Relaxed structures from a DFT study of an O vacancy holding one H in amorphous In-Ga-Zn oxide (In:Ga:Zn = 1:4:1)

They can include metastable forms and reference structures, such as a clean host or a free molecule. Learned potentials proposed many of the starting structures, and made any amorphous part.

A periodic cell (Ga48HIn12O101Zn12, charge +1), relaxed in r2SCAN:
174
Lattice="13.0809 0 0 0 13.0809 0 0 0 13.0809" pbc="T T T"
Zn 3.47 0.549 0.005
Ga 7.592 8.51 -0.001
O 4.41 8.414 0.139
Ga 1.217 10.873 0.244
O 9.178 1.901 0.471
O 2.037 12.51 0.519
O 12.812 1.808 0.703
O 9.304 8.524 0.684
O 1.453 7.135 0.758
O 3.436 3.639 0.976
Ga 4.935 4.714 1.069
O 7.934 12.827 1.171
O 9.298 5.092 1.325
O 4.655 11.209 1.312
O 6.479 3.844 1.418
Zn 6.563 11.418 1.422
In 6.939 1.744 1.497
O 12.473 5.755 1.505
O 11.889 8.478 1.471
Ga 11.348 12.143 1.505
O 1.858 9.853 1.723
O 13.042 11.552 1.668
Ga 4.95 7.936 1.793
O 6.762 8.235 1.849
O 3.212 1.174 2.205
Ga 9.918 2.007 2.196
Ga 10.93 5.067 2.206
O 4.542 6.16 2.184
Ga 0.364 7.295 2.243
Ga 10.257 9.074 2.182
Ga 1.733 12.948 2.266
Ga 12.879 2.332 2.428
Ga 3.44 10.461 2.442
O 10.316 10.869 2.38
O 10.579 0.375 2.541
O 11.235 3.238 2.507
Ga 2.854 2.954 2.57
Zn 7.83 4.516 2.601
Zn 8.918 12.15 2.811
O 8.353 2.521 2.986
O 1.131 3.433 3.021
Zn 0.272 10.127 3.004
O 6.024 0.847 3.12
O 0.421 0.736 3.238
O 4.259 8.979 3.202
O 7.24 10.79 3.268
Ga 7.418 8.935 3.385
O 2.958 11.991 3.423
Ga 4.355 0.242 3.626
O 1.742 6.319 3.551
O 9.208 8.552 3.594
Ga 3.501 5.755 3.692
O 0.116 8.329 3.759
O 3.742 3.904 3.898
O 10.736 5.74 3.911
O 7.758 5.692 4.063
Zn 7.402 1.658 4.54
Zn 9.238 6.872 4.486
Zn 0.787 4.562 4.556
O 8.428 12.774 4.622
O 0.03 11.209 4.651
Ga 0.017 13.049 4.884
O 6.373 3.28 5.01
O 6.613 8.589 5.025
Ga 7.051 11.527 4.985
O 3.886 1.309 5.087
O 4.402 6.502 5.109
Ga 1.106 7.507 5.12
O 12.258 3.528 5.249
O 5.38 12.219 5.165
In 4.488 8.623 5.274
Ga 10.922 4.731 5.445
O 11.493 0.668 5.495
Ga 4.617 2.968 5.48
Ga 7.425 4.692 5.534
Ga 9.743 0.346 5.784
O 2.48 8.602 5.756
O 0.994 5.854 5.961
O 1.061 0.83 6.15
O 8.691 1.79 6.108
O 9.205 4.406 6.207
Ga 0.163 10.271 6.218
O 8.954 7.425 6.389
O 7.812 10.59 6.436
Ga 4.706 0.248 6.51
Ga 7.628 8.726 6.583
O 3.753 4.109 6.707
O 0.156 8.479 6.698
Ga 4.612 5.742 6.769
O 11.5 5.911 6.756
In 12.563 2.17 6.859
O 6.454 5.45 6.91
O 4.708 9.772 7.04
O 1.453 11.185 7.149
O 5.253 1.86 7.198
O 11.757 10.552 7.307
Ga 9.211 2.961 7.44
O 9.75 12.587 7.446
Ga 0.158 5.556 7.617
Ga 10.169 6.764 7.648
Ga 3.231 10.744 7.567
O 3.521 12.538 7.61
Zn 2.034 8.224 7.665
O 0.6 3.753 7.804
Ga 1.563 13.015 7.783
Ga 8.19 11.706 7.914
O 6.8 12.843 8.05
O 4.113 6.915 8.058
Ga 11.399 12.071 8.141
O 12.604 0.405 8.208
O 10.848 2.581 8.191
O 6.942 8.197 8.216
In 2.582 3.354 8.255
Ga 6.574 1.535 8.429
Zn 12.137 8.965 8.367
O 7.797 2.931 8.581
In 7.386 6.197 8.602
O 1.571 6.596 8.615
O 2.115 1.462 8.793
O 10.4 8.224 8.759
O 9.366 5.613 8.88
In 4.995 8.795 8.988
O 2.823 9.575 8.988
O 12.317 6.069 9.233
O 8.601 10.621 9.32
Ga 3.207 6.315 9.698
In 11.364 1.264 9.816
O 0.32 8.968 9.817
O 1.609 12.182 9.806
O 3.238 4.449 9.883
Ga 9.395 9.062 10.025
O 11.112 12.19 9.958
O 6.447 5.315 10.14
O 6.045 1.884 10.218
Ga 0.491 7.143 10.2
Zn 7.115 3.531 10.364
O 5.322 10.312 10.383
Ga 1.506 10.375 10.365
Ga 1.701 0.834 10.492
In 10.845 5.416 10.472
O 4.576 7.391 10.548
O 0.036 1.628 10.886
In 7.245 10.719 10.923
O 9.754 1.329 11.124
O 7.965 8.685 11.112
O 2.037 6.739 11.183
O 10.695 9.574 11.261
Ga 6.082 0.617 11.513
Ga 5.703 6.319 11.488
Ga 11.459 11.24 11.461
O 7.655 12.709 11.467
O 2.752 1.75 11.718
O 11.315 3.714 11.712
O 8.413 4.08 11.728
O 9.806 6.535 11.825
O 12.462 6.75 11.757
In 3.028 3.818 11.905
O 0.104 10.863 11.854
O 2.469 9.997 11.977
Ga 9.715 2.872 12.079
O 4.75 12.63 12.057
Ga 12.912 2.79 12.294
O 0.995 4.225 12.348
O 4.663 5.098 12.37
In 4.551 10.447 12.374
Ga 9.045 0.14 12.614
Zn 2.665 7.993 12.552
In 11.049 8.042 12.646
Ga 8.551 5.614 12.78
O 7.022 6.677 12.77
O 10.605 12.196 12.849
H 6.195 1.661 12.862
O 6.785 10.203 12.945
Ga 0.476 5.86 12.968

A periodic cell (Ga48HIn12O101Zn12, charge +1), relaxed in HSE06:
174
Lattice="13.0809 0 0 0 13.0809 0 0 0 13.0809" pbc="T T T"
O 4.377 8.385 0.149
Ga 1.184 10.934 0.268
O 9.19 1.883 0.452
O 12.778 1.851 0.643
O 2.003 12.573 0.626
O 9.282 8.494 0.673
O 1.401 7.15 0.78
O 3.394 3.65 1.006
Ga 4.914 4.691 1.091
O 4.656 11.203 1.24
O 7.91 12.831 1.158
O 9.297 5.082 1.337
Zn 6.562 11.393 1.397
In 6.928 1.724 1.526
O 6.444 3.805 1.458
O 12.472 5.705 1.514
O 11.818 8.383 1.49
O 12.895 11.351 1.547
Ga 11.277 12.075 1.465
O 1.892 9.921 1.732
Ga 4.942 7.917 1.794
O 6.747 8.228 1.842
Ga 9.929 1.977 2.173
Ga 10.928 5.026 2.22
O 4.534 6.146 2.199
Ga 0.289 7.276 2.245
Ga 10.214 9.044 2.179
O 10.217 10.835 2.338
O 3.308 1.241 2.415
Ga 12.897 2.3 2.375
Ga 3.487 10.479 2.425
Ga 1.944 13.05 2.377
O 10.575 0.339 2.5
O 11.245 3.198 2.51
Ga 2.865 2.995 2.635
Zn 7.83 4.493 2.606
Zn 8.886 12.156 2.802
O 8.373 2.506 2.967
O 1.118 3.386 3.049
Zn 0.301 10.129 2.991
O 0.428 0.667 3.162
O 6.094 0.846 3.186
O 4.283 8.991 3.193
O 7.197 10.784 3.271
Ga 7.386 8.932 3.382
O 3.09 11.99 3.464
O 1.741 6.288 3.574
O 9.169 8.536 3.589
Ga 3.507 5.766 3.725
O 0.126 8.321 3.749
Ga 4.445 0.27 3.755
O 10.727 5.714 3.916
O 3.74 3.929 3.966
O 7.756 5.676 4.068
Zn 9.232 6.863 4.481
Zn 7.425 1.686 4.551
Zn 0.77 4.563 4.561
O 0.052 11.212 4.627
O 8.468 12.73 4.628
Ga 0.002 13.049 4.837
O 6.598 8.601 5.03
Ga 7.081 11.518 4.992
O 6.381 3.294 5.055
O 4.41 6.523 5.132
Ga 1.113 7.499 5.107
O 3.943 1.312 5.207
O 5.445 12.254 5.24
O 12.247 3.544 5.281
In 4.48 8.638 5.265
O 11.498 0.669 5.465
Ga 10.914 4.741 5.469
Ga 4.642 2.977 5.56
Ga 7.423 4.713 5.555
O 2.484 8.589 5.738
Ga 9.761 0.329 5.773
O 0.972 5.868 5.973
O 1.049 0.834 6.096
O 8.705 1.769 6.099
O 9.198 4.397 6.219
Ga 0.208 10.282 6.193
O 8.945 7.431 6.388
O 7.814 10.58 6.452
Ga 4.8 0.259 6.616
Ga 7.616 8.72 6.583
O 0.178 8.5 6.689
In 12.578 2.172 6.85
O 3.776 4.128 6.763
Ga 4.62 5.766 6.79
O 11.481 5.933 6.767
O 6.459 5.472 6.932
O 4.697 9.754 7.042
O 1.514 11.21 7.08
O 5.306 1.89 7.274
O 11.814 10.586 7.284
Ga 9.215 2.942 7.424
O 9.763 12.573 7.432
Ga 0.139 5.581 7.624
Ga 3.255 10.757 7.59
O 3.561 12.544 7.644
Ga 10.165 6.806 7.652
Zn 2.05 8.219 7.655
Ga 1.611 13.032 7.702
O 0.58 3.779 7.812
Ga 8.203 11.706 7.913
O 4.081 6.923 8.073
Ga 11.426 12.09 8.116
O 6.816 12.852 8.06
O 12.611 0.429 8.185
O 10.851 2.567 8.161
O 6.925 8.187 8.21
In 2.551 3.415 8.273
Zn 12.161 8.992 8.342
Ga 6.618 1.539 8.485
O 7.854 2.91 8.619
In 7.39 6.211 8.62
O 1.555 6.61 8.635
O 2.104 1.499 8.705
O 10.408 8.282 8.729
O 9.365 5.674 8.897
In 4.981 8.763 8.977
O 2.816 9.589 8.988
O 12.3 6.114 9.236
O 8.605 10.64 9.331
Ga 3.176 6.33 9.73
In 11.327 1.266 9.78
O 0.315 9.003 9.825
O 1.618 12.21 9.753
O 3.197 4.466 9.92
O 11.125 12.198 9.929
Ga 9.433 9.101 10.026
O 6.452 5.311 10.136
Ga 0.477 7.182 10.207
O 6.082 1.88 10.262
Ga 1.625 0.877 10.375
Zn 7.128 3.539 10.38
O 5.341 10.24 10.378
Ga 1.501 10.416 10.367
In 10.847 5.439 10.466
O 4.58 7.361 10.549
O 13.076 1.678 10.819
In 7.242 10.695 10.914
O 9.739 1.335 11.1
O 8.013 8.696 11.106
O 2.013 6.79 11.199
O 10.735 9.579 11.272
Ga 11.481 11.259 11.437
Ga 6.095 0.591 11.526
Ga 5.688 6.279 11.492
O 7.65 12.679 11.472
O 2.697 1.753 11.625
O 11.29 3.73 11.672
O 8.395 4.067 11.77
O 9.809 6.513 11.837
O 12.45 6.763 11.764
O 0.146 10.976 11.804
In 3.013 3.8 11.931
O 4.756 12.55 11.916
O 2.459 10.044 11.992
Ga 9.71 2.867 12.066
Ga 12.892 2.824 12.241
O 0.988 4.245 12.327
In 4.561 10.371 12.348
O 4.672 5.045 12.382
Ga 9.036 0.141 12.596
Zn 2.6 8.038 12.597
In 11.021 8.032 12.647
O 7.022 6.667 12.749
Zn 3.361 0.368 12.78
Ga 8.554 5.608 12.795
O 10.571 12.183 12.806
H 6.131 1.593 12.912
O 6.775 10.171 12.923
Ga 0.461 5.868 12.969
Ga 7.588 8.491 13.06

A periodic cell (Ga48HIn12O101Zn12, net moment 1 μB), relaxed in r2SCAN:
174
Lattice="13.0809 0 0 0 13.0809 0 0 0 13.0809" pbc="T T T"
O 4.435 8.396 0.076
Ga 1.281 10.967 0.23
O 9.315 1.859 0.43
H 4.885 1.524 0.468
O 2.17 12.586 0.55
O 12.887 1.845 0.72
O 1.449 7.141 0.73
O 9.337 8.554 0.655
O 3.288 3.772 0.95
Ga 4.872 4.724 1.043
O 4.696 11.198 1.247
O 7.975 12.788 1.164
In 6.702 1.676 1.371
O 6.391 3.829 1.416
O 9.292 5.129 1.357
O 11.913 8.493 1.44
Zn 6.596 11.401 1.39
O 12.463 5.76 1.496
Ga 11.384 12.173 1.507
O 0.002 11.587 1.621
Ga 4.982 7.977 1.742
O 1.906 9.903 1.694
O 6.795 8.25 1.825
O 4.537 6.212 2.128
Ga 9.855 1.987 2.19
Ga 10.931 5.06 2.226
Ga 0.36 7.316 2.218
Ga 10.286 9.085 2.163
Ga 1.815 13.04 2.294
Ga 3.486 10.517 2.413
O 10.359 10.878 2.376
O 3.141 1.286 2.536
Ga 12.826 2.328 2.454
Ga 2.747 3.048 2.525
O 11.182 3.224 2.52
O 10.604 0.388 2.56
Zn 7.794 4.457 2.561
Zn 8.944 12.151 2.798
O 8.258 2.487 2.891
O 1.041 3.488 3.048
Zn 0.316 10.161 2.959
O 0.39 0.727 3.221
O 6.007 0.84 3.165
O 4.294 9.014 3.161
O 7.22 10.795 3.269
Ga 7.437 8.946 3.37
O 3.018 12.008 3.443
O 1.736 6.392 3.512
Ga 3.487 5.864 3.63
O 9.226 8.542 3.562
O 0.105 8.369 3.729
Ga 4.353 0.299 3.788
O 3.731 4.003 3.792
O 10.76 5.73 3.939
O 7.78 5.634 4.043
Zn 7.377 1.646 4.471
Zn 9.233 6.855 4.458
Zn 0.751 4.558 4.604
O 0.02 11.212 4.617
O 8.45 12.765 4.602
Ga 0.001 13.048 4.865
O 4.444 6.541 5.044
O 6.645 8.572 5.007
Ga 7.034 11.57 4.965
O 6.372 3.247 5.108
Ga 1.093 7.537 5.089
In 4.509 8.654 5.229
O 4.014 1.388 5.28
Ga 4.554 3.127 5.272
O 12.242 3.504 5.28
O 5.408 12.313 5.28
O 11.5 0.653 5.517
Ga 7.451 4.674 5.539
Ga 10.925 4.724 5.484
O 2.496 8.604 5.717
Ga 9.744 0.372 5.758
O 0.999 5.884 5.93
O 8.704 1.832 6.035
O 1.077 0.793 6.122
Ga 0.145 10.283 6.183
O 9.206 4.423 6.254
O 9.008 7.456 6.366
O 7.773 10.62 6.423
O 3.781 4.181 6.59
Ga 7.658 8.741 6.563
Ga 4.825 0.335 6.727
Ga 4.656 5.788 6.71
O 0.16 8.495 6.667
O 11.548 5.882 6.791
In 12.646 2.177 6.892
O 6.489 5.496 6.885
O 4.728 9.768 7.001
O 1.457 11.155 7.119
O 11.742 10.562 7.284
Ga 9.194 2.927 7.442
O 9.695 12.631 7.439
Ga 3.244 10.729 7.529
Ga 0.263 5.481 7.626
Ga 10.209 6.772 7.633
Zn 2.054 8.222 7.622
O 3.518 12.512 7.599
O 4.933 1.929 7.722
O 0.828 3.709 7.711
Ga 1.575 12.973 7.753
Ga 8.113 11.769 7.876
O 6.72 12.977 7.929
O 4.125 6.927 8.007
Ga 11.352 12.082 8.109
O 12.581 0.393 8.185
O 10.859 2.599 8.167
In 2.9 3.149 8.181
O 6.971 8.196 8.187
Zn 12.182 8.99 8.352
O 7.786 2.92 8.607
In 7.422 6.204 8.595
O 1.603 6.607 8.584
Ga 6.475 1.597 8.652
O 2.019 1.426 8.762
O 10.458 8.224 8.757
O 9.4 5.646 8.886
In 5.008 8.76 8.939
O 2.838 9.561 8.953
O 8.568 10.64 9.241
O 12.406 5.958 9.254
Ga 3.231 6.271 9.649
In 11.349 1.264 9.783
O 3.295 4.406 9.811
O 0.34 8.949 9.818
O 1.593 12.15 9.774
O 11.091 12.184 9.934
Ga 9.433 9.116 9.975
O 6.503 5.319 10.138
Ga 0.528 7.114 10.181
O 5.356 10.245 10.327
Ga 1.526 10.359 10.346
Zn 7.2 3.565 10.44
Ga 1.654 0.805 10.46
O 6.157 1.922 10.472
In 10.874 5.423 10.474
O 4.602 7.347 10.495
O 13.076 1.572 10.905
In 7.254 10.706 10.892
O 9.734 1.361 11.055
O 8.027 8.696 11.072
O 2.08 6.715 11.151
O 10.729 9.616 11.225
Ga 11.506 11.277 11.446
O 7.768 12.65 11.433
Ga 5.719 6.306 11.475
O 2.715 1.736 11.647
Ga 6.24 0.61 11.745
O 11.358 3.727 11.712
O 12.492 6.772 11.742
In 3.029 3.796 11.838
O 8.499 4.118 11.757
O 9.851 6.556 11.832
O 0.15 10.905 11.845
O 4.85 12.542 11.866
O 2.493 10.009 11.958
Ga 9.772 2.867 12.066
Ga 12.94 2.782 12.282
O 0.997 4.237 12.278
O 4.682 5.06 12.325
In 4.581 10.43 12.315
Zn 2.668 7.991 12.526
Ga 9.092 0.142 12.613
In 11.085 8.083 12.607
O 7.051 6.691 12.743
Ga 8.599 5.65 12.798
O 10.669 12.226 12.842
Zn 3.629 0.555 12.949
O 6.803 10.181 12.91
Ga 0.475 5.847 12.959
Ga 7.632 8.515 13.042

A periodic cell (Ga48HIn12O101Zn12, net moment 1 μB), relaxed in HSE06:
174
Lattice="13.0809 0 0 0 13.0809 0 0 0 13.0809" pbc="T T T"
O 4.407 8.407 0.093
Ga 1.261 11.002 0.24
H 4.89 1.52 0.441
O 9.355 1.843 0.41
O 9.319 8.531 0.647
O 2.148 12.615 0.592
O 12.87 1.882 0.677
O 1.421 7.147 0.746
O 3.279 3.776 0.968
Ga 4.864 4.721 1.055
O 4.701 11.195 1.23
O 7.968 12.792 1.157
In 6.693 1.675 1.376
O 6.369 3.817 1.446
O 9.296 5.122 1.364
Zn 6.601 11.39 1.377
O 12.464 5.727 1.506
O 11.865 8.432 1.451
Ga 11.337 12.125 1.481
O 13.001 11.488 1.562
Ga 4.969 7.975 1.746
O 1.919 9.948 1.701
O 6.777 8.246 1.825
O 4.523 6.211 2.136
Ga 9.87 1.966 2.171
Ga 10.93 5.032 2.238
Ga 0.325 7.294 2.225
Ga 10.254 9.061 2.158
Ga 1.91 13.076 2.34
Ga 12.843 2.312 2.415
Ga 3.505 10.525 2.408
O 10.304 10.85 2.354
O 10.603 0.362 2.536
O 11.194 3.198 2.523
O 3.198 1.317 2.579
Ga 2.762 3.064 2.554
Zn 7.799 4.445 2.564
Zn 8.927 12.149 2.793
O 8.276 2.475 2.868
Zn 0.324 10.16 2.953
O 1.045 3.452 3.063
O 0.409 0.696 3.178
O 6.037 0.845 3.171
O 4.297 9.021 3.166
O 7.201 10.788 3.277
Ga 7.414 8.942 3.37
O 1.729 6.363 3.529
O 3.082 12.02 3.452
Ga 3.487 5.867 3.649
O 9.197 8.524 3.554
O 0.116 8.36 3.721
Ga 4.405 0.308 3.824
O 3.73 4.013 3.829
O 10.75 5.706 3.947
O 7.78 5.616 4.056
Zn 7.399 1.664 4.466
Zn 9.227 6.847 4.459
Zn 0.734 4.557 4.604
O 0.046 11.22 4.607
O 8.468 12.742 4.605
Ga 0.003 13.055 4.841
O 6.629 8.579 5.011
Ga 7.051 11.563 4.973
O 6.376 3.252 5.125
O 4.439 6.546 5.062
Ga 1.09 7.533 5.089
In 4.499 8.654 5.228
O 4.033 1.393 5.3
Ga 4.564 3.129 5.305
O 12.234 3.517 5.31
O 5.447 12.34 5.3
O 11.507 0.65 5.496
Ga 10.915 4.728 5.508
Ga 7.448 4.678 5.557
Ga 9.758 0.356 5.748
O 2.498 8.588 5.711
O 0.971 5.891 5.938
O 8.72 1.815 6.026
O 1.068 0.802 6.105
Ga 0.173 10.295 6.171
O 9.199 4.407 6.267
O 8.993 7.46 6.369
O 7.772 10.612 6.435
O 3.792 4.182 6.622
Ga 7.641 8.737 6.565
Ga 4.847 0.345 6.747
Ga 4.655 5.796 6.727
O 0.173 8.513 6.657
O 11.526 5.896 6.805
In 12.647 2.177 6.89
O 6.486 5.5 6.9
O 4.716 9.752 7.002
O 1.49 11.172 7.088
O 11.78 10.586 7.27
Ga 9.194 2.902 7.435
O 9.711 12.61 7.422
Ga 3.258 10.737 7.542
Ga 0.246 5.498 7.633
Ga 10.198 6.803 7.638
Zn 2.06 8.222 7.622
O 3.538 12.516 7.598
O 4.971 1.929 7.725
O 0.805 3.725 7.725
Ga 1.602 12.986 7.722
Ga 8.13 11.763 7.882
O 4.107 6.928 8.019
O 6.745 12.966 7.959
Ga 11.373 12.095 8.094
O 12.587 0.409 8.175
O 10.857 2.577 8.155
In 2.86 3.197 8.197
O 6.949 8.186 8.183
Zn 12.192 9.007 8.336
O 7.809 2.894 8.616
In 7.415 6.211 8.602
O 1.591 6.615 8.595
O 2.039 1.441 8.729
Ga 6.491 1.584 8.668
O 10.456 8.266 8.736
O 9.392 5.695 8.901
In 4.996 8.752 8.944
O 2.84 9.571 8.953
O 12.392 5.997 9.258
O 8.568 10.649 9.258
Ga 3.213 6.284 9.667
O 1.608 12.17 9.748
In 11.347 1.261 9.771
O 3.269 4.42 9.833
O 0.343 8.973 9.814
O 11.112 12.185 9.916
Ga 9.453 9.139 9.982
O 6.515 5.308 10.135
Ga 0.52 7.144 10.187
O 5.361 10.216 10.34
Ga 1.647 0.826 10.42
Zn 7.213 3.555 10.438
Ga 1.523 10.389 10.351
O 6.171 1.908 10.483
In 10.875 5.436 10.466
O 4.615 7.325 10.491
O 13.077 1.603 10.863
In 7.248 10.695 10.893
O 9.736 1.354 11.036
O 8.052 8.708 11.073
O 2.069 6.758 11.154
O 10.752 9.61 11.236
Ga 11.514 11.28 11.433
O 7.752 12.634 11.443
Ga 5.718 6.276 11.471
O 2.704 1.746 11.62
Ga 6.23 0.596 11.748
O 11.348 3.729 11.663
O 8.49 4.098 11.783
O 9.86 6.531 11.842
O 12.489 6.786 11.75
O 0.17 10.963 11.815
In 3.025 3.791 11.854
O 4.842 12.53 11.856
Ga 9.777 2.856 12.046
O 2.486 10.038 11.965
Ga 12.937 2.807 12.241
O 0.999 4.256 12.269
O 4.684 5.038 12.334
In 4.575 10.42 12.313
Ga 9.082 0.139 12.603
Zn 2.632 8.023 12.552
In 11.064 8.071 12.612
O 7.057 6.682 12.726
Ga 8.602 5.637 12.804
O 10.642 12.206 12.816
Zn 3.605 0.539 12.906
O 6.794 10.163 12.9
Ga 0.464 5.855 12.963
Ga 7.624 8.504 13.03

A periodic cell (Ga48HIn12O101Zn12, charge -1), relaxed in r2SCAN:
174
Lattice="13.0809 0 0 0 13.0809 0 0 0 13.0809" pbc="T T T"
O 4.412 8.482 0.121
Ga 1.277 11.014 0.207
O 9.414 1.818 0.441
O 9.356 8.551 0.642
O 2.19 12.618 0.563
O 12.958 1.836 0.669
O 1.454 7.129 0.734
O 3.186 3.998 1.104
Ga 4.848 4.801 1.112
O 8.102 12.71 1.221
In 6.714 1.704 1.337
O 4.758 11.244 1.284
O 9.33 5.148 1.382
O 11.915 8.413 1.447
Zn 6.661 11.417 1.405
O 6.33 3.864 1.523
O 12.519 5.694 1.522
O 13.004 11.449 1.498
Ga 11.357 12.136 1.451
O 1.961 9.967 1.69
Ga 4.991 8.034 1.765
O 6.811 8.256 1.831
Ga 9.89 1.94 2.207
Ga 10.972 5.014 2.239
O 4.569 6.285 2.214
Ga 0.372 7.272 2.227
Ga 10.304 9.049 2.158
Ga 1.989 0.043 2.302
Ga 12.864 2.28 2.394
Ga 3.531 10.563 2.428
O 10.395 10.835 2.386
O 3.293 1.362 2.517
O 11.223 3.18 2.526
O 10.695 0.363 2.572
Ga 2.769 3.095 2.602
Zn 7.813 4.477 2.56
Zn 9.009 12.104 2.84
O 8.292 2.5 2.864
Zn 0.325 10.144 2.901
O 1.04 3.406 3.133
O 0.462 0.666 3.154
O 6.081 0.87 3.176
O 4.324 9.065 3.199
O 7.24 10.76 3.293
Ga 7.463 8.917 3.386
O 1.745 6.37 3.534
O 3.104 12.065 3.466
O 9.253 8.516 3.566
Ga 3.5 5.873 3.678
O 0.14 8.36 3.721
Ga 4.455 0.321 3.829
O 3.715 4.022 3.91
O 7.782 5.671 4.039
O 10.779 5.692 3.951
Zn 7.395 1.698 4.454
Zn 9.275 6.842 4.477
Zn 0.735 4.516 4.643
O 0.018 11.181 4.564
O 8.507 12.71 4.616
Ga 13.076 13.018 4.797
O 6.676 8.543 5.028
Ga 7.081 11.543 4.973
O 4.464 6.525 5.101
Ga 1.109 7.51 5.091
O 6.376 3.28 5.152
In 4.545 8.635 5.243
O 4.079 1.38 5.332
O 12.227 3.486 5.335
O 5.473 12.317 5.295
Ga 4.564 3.135 5.357
O 11.515 0.632 5.483
Ga 7.421 4.74 5.54
Ga 10.912 4.706 5.514
O 2.532 8.55 5.732
Ga 9.764 0.369 5.752
O 0.998 5.859 5.947
O 8.7 1.823 5.986
O 1.066 0.753 6.071
Ga 0.194 10.247 6.125
O 9.171 4.44 6.243
O 9.022 7.438 6.381
O 7.787 10.596 6.451
Ga 7.67 8.713 6.596
O 3.792 4.171 6.689
O 0.186 8.472 6.654
Ga 4.924 0.319 6.778
Ga 4.648 5.788 6.776
O 11.539 5.886 6.794
In 12.653 2.145 6.916
O 6.488 5.522 6.928
O 1.571 11.128 6.945
O 4.787 9.725 7.025
O 11.814 10.562 7.245
Ga 9.117 2.938 7.396
O 9.696 12.637 7.442
Ga 3.292 10.673 7.513
Ga 0.249 5.474 7.644
Zn 2.108 8.142 7.632
O 3.598 12.461 7.597
Ga 1.707 12.924 7.607
Ga 10.222 6.777 7.672
O 4.91 1.904 7.809
O 0.803 3.7 7.765
Ga 8.11 11.773 7.881
O 6.718 12.997 7.924
O 10.783 2.624 8.1
O 4.1 6.935 8.058
Ga 11.375 12.057 8.075
O 12.493 0.428 8.19
O 6.988 8.175 8.226
In 2.879 3.144 8.269
Zn 12.192 8.972 8.322
O 7.767 2.9 8.617
O 1.604 6.551 8.611
O 1.954 1.381 8.662
In 7.437 6.181 8.653
O 10.427 8.296 8.717
Ga 6.445 1.586 8.756
O 9.42 5.651 8.918
O 2.841 9.538 8.943
In 5.033 8.755 8.997
O 12.357 6.032 9.234
O 8.529 10.667 9.268
O 1.488 12.078 9.579
In 11.034 1.227 9.665
Ga 3.249 6.248 9.721
O 0.323 8.939 9.812
O 3.321 4.38 9.893
O 10.984 12.124 9.879
Ga 9.436 9.152 9.991
Ga 1.232 0.715 10.228
O 6.556 5.26 10.197
Ga 0.53 7.112 10.192
Ga 1.507 10.346 10.313
O 5.326 10.283 10.359
Zn 7.292 3.507 10.513
In 10.914 5.364 10.51
O 4.672 7.317 10.517
O 6.194 1.913 10.553
O 12.711 1.423 10.819
In 7.229 10.753 10.922
O 9.542 1.395 11.04
O 2.106 6.81 11.144
O 8.029 8.734 11.083
O 10.765 9.609 11.228
Ga 11.508 11.299 11.408
Ga 5.767 6.269 11.513
O 7.639 12.677 11.549
O 2.008 1.757 11.561
O 11.45 3.7 11.707
O 8.586 4.103 11.812
O 9.873 6.564 11.809
O 12.526 6.725 11.763
O 0.182 11.018 11.76
In 3.142 3.654 11.932
O 2.479 10.055 11.943
O 4.728 12.655 11.874
Ga 6.164 0.732 11.997
Ga 9.884 2.844 12.101
Ga 0.1 2.63 12.154
O 1.081 4.225 12.222
O 4.659 5.145 12.405
In 4.556 10.526 12.354
H 4.234 2.226 12.544
Ga 9.043 0.126 12.641
Zn 3.33 0.684 12.575
Zn 2.671 8.023 12.565
In 11.113 8.062 12.598
Ga 8.653 5.658 12.812
O 7.102 6.694 12.758
O 10.645 12.223 12.793
O 6.792 10.182 12.925
Ga 0.525 5.782 12.973
Ga 7.645 8.529 13.042
